Relaxed structures from a DFT study of the reaction H* + H* → H2(g) (recombinative desorption) at two neighbouring top atoms (Si-H and Ge-H) on H-covered Si(111)

They can include metastable forms and reference structures, such as a clean host or a free molecule. Learned potentials proposed many of the starting structures, and made any amorphous part.

A slab (GeH18Si71), relaxed in r2SCAN+rVV10 with the first 27 atoms held:
90
Lattice="11.5311 0 0 -5.7655 9.9862 0 0 0 27.5" pbc="T T F"
H 0 0 6
H 3.844 0 6
H 7.687 0 6
H -1.922 3.329 6
H 1.922 3.329 6
H 5.765 3.329 6
H -3.844 6.657 6
H 0 6.657 6
H 3.844 6.657 6
Si 0 0 7.49
Si 3.844 0 7.49
Si 7.687 0 7.49
Si -1.922 3.329 7.49
Si 1.922 3.329 7.49
Si 5.765 3.329 7.49
Si -3.844 6.657 7.49
Si 0 6.657 7.49
Si 3.844 6.657 7.49
Si 0 2.219 8.275
Si 3.844 2.219 8.275
Si 7.687 2.219 8.275
Si -1.922 5.548 8.275
Si 1.922 5.548 8.275
Si 5.766 5.548 8.275
Si -3.844 8.877 8.275
Si 0 8.877 8.275
Si 3.844 8.877 8.275
Si 0 2.218 10.624
Si 3.845 2.219 10.624
Si 7.687 2.22 10.625
Si -1.923 5.549 10.625
Si 1.923 5.549 10.623
Si 5.766 5.549 10.623
Si -3.844 8.878 10.625
Si -0.001 8.877 10.625
Si 3.845 8.877 10.624
Si 1.923 1.11 11.412
Si 5.766 1.11 11.41
Si 9.61 1.11 11.411
Si 0.001 4.438 11.41
Si 3.845 4.438 11.408
Si 7.688 4.439 11.408
Si -1.921 7.767 11.41
Si 1.922 7.769 11.41
Si 5.765 7.766 11.408
Si 1.924 1.112 13.765
Si 5.767 1.11 13.762
Si 9.609 1.11 13.765
Si 0.001 4.438 13.764
Si 3.846 4.44 13.759
Si 7.686 4.439 13.76
Si -1.921 7.769 13.762
Si 1.922 7.769 13.763
Si 5.768 7.769 13.761
Si 0.002 0 14.549
Si -1.923 3.33 14.548
Si 1.924 3.331 14.55
Si 5.766 3.329 14.549
Si -3.843 6.658 14.549
Si 0.001 6.658 14.548
Si 3.846 6.658 14.548
Si 3.845 0.001 14.55
Si 7.689 0.001 14.551
Si 3.845 0.002 16.901
Si 7.689 0.001 16.904
Si 1.946 3.343 16.899
Si 5.766 3.33 16.9
Si 9.588 3.343 16.897
Si -3.842 6.659 16.901
Si 0.002 6.657 16.9
Si 3.847 6.66 16.9
Si 5.769 9.964 16.899
Ge 0.001 2.222 17.686
Si 3.851 2.221 17.668
Si 7.683 2.221 17.666
Si 5.768 5.549 17.664
Si -1.922 5.554 17.664
Si 1.928 5.556 17.666
Si -3.839 8.873 17.667
Si 0.002 8.876 17.665
Si 3.845 8.874 17.666
H 0.003 2.221 19.224
H 3.849 2.221 19.164
H 7.686 2.227 19.162
H 5.768 5.548 19.16
H -1.922 5.551 19.161
H 1.93 5.558 19.162
H -3.842 8.873 19.162
H 0.002 8.875 19.161
H 3.849 8.873 19.162

A slab (GeH16Si71), relaxed in r2SCAN+rVV10 with the first 27 atoms held:
88
Lattice="11.5311 0 0 -5.7655 9.9862 0 0 0 27.5" pbc="T T F"
H 0 0 6
H 3.844 0 6
H 7.687 0 6
H -1.922 3.329 6
H 1.922 3.329 6
H 5.765 3.329 6
H -3.844 6.657 6
H 0 6.657 6
H 3.844 6.657 6
Si 0 0 7.49
Si 3.844 0 7.49
Si 7.687 0 7.49
Si -1.922 3.329 7.49
Si 1.922 3.329 7.49
Si 5.765 3.329 7.49
Si -3.844 6.657 7.49
Si 0 6.657 7.49
Si 3.844 6.657 7.49
Si 0 2.219 8.275
Si 3.844 2.219 8.275
Si 7.687 2.219 8.275
Si -1.922 5.548 8.275
Si 1.922 5.548 8.275
Si 5.766 5.548 8.275
Si -3.844 8.877 8.275
Si 0 8.877 8.275
Si 3.844 8.877 8.275
Si 0 2.22 10.626
Si 3.844 2.219 10.625
Si 7.688 2.218 10.624
Si -1.92 5.547 10.625
Si 1.921 5.548 10.626
Si 5.765 5.546 10.621
Si -3.842 8.878 10.621
Si 0.001 8.877 10.624
Si 3.843 8.877 10.624
Si 1.922 1.109 11.411
Si 5.766 1.109 11.411
Si 9.611 1.109 11.414
Si 0.001 4.437 11.418
Si 3.844 4.438 11.41
Si 7.687 4.438 11.405
Si -1.921 7.768 11.406
Si 1.923 7.766 11.413
Si 5.768 7.766 11.399
Si 5.771 7.763 13.748
Si 1.922 1.107 13.767
Si 5.767 1.108 13.763
Si 9.611 1.108 13.769
Si 0 4.438 13.776
Si 3.845 4.439 13.764
Si 7.685 4.438 13.756
Si -1.923 7.769 13.757
Si 1.924 7.766 13.768
Si 5.767 3.328 14.547
Si 9.605 3.329 14.55
Si -3.841 6.656 14.542
Si 3.852 6.659 14.544
Si -1.92 9.985 14.549
Si 5.768 9.978 14.543
Si 1.924 3.327 14.553
Si -0.002 6.661 14.55
Si 1.923 9.985 14.553
Si 1.952 3.336 16.921
Si 5.77 3.328 16.897
Si 9.586 3.34 16.906
Si -3.839 6.654 16.892
Si -0.001 6.659 16.909
Si 3.858 6.659 16.901
Si 5.77 9.95 16.899
Si -1.919 9.984 16.9
Si 1.926 9.984 16.905
Ge 0.001 2.209 17.649
Si 1.934 5.557 17.589
Si 3.862 2.213 17.671
Si 7.682 2.216 17.668
Si 5.775 5.544 17.663
Si -1.924 5.551 17.668
Si -3.834 8.865 17.663
Si 0.004 8.878 17.668
Si 3.844 8.87 17.669
H 3.873 2.209 19.166
H 7.677 2.22 19.163
H 5.78 5.546 19.159
H -1.936 5.555 19.163
H -3.835 8.859 19.158
H 0 8.881 19.163
H 3.849 8.868 19.164
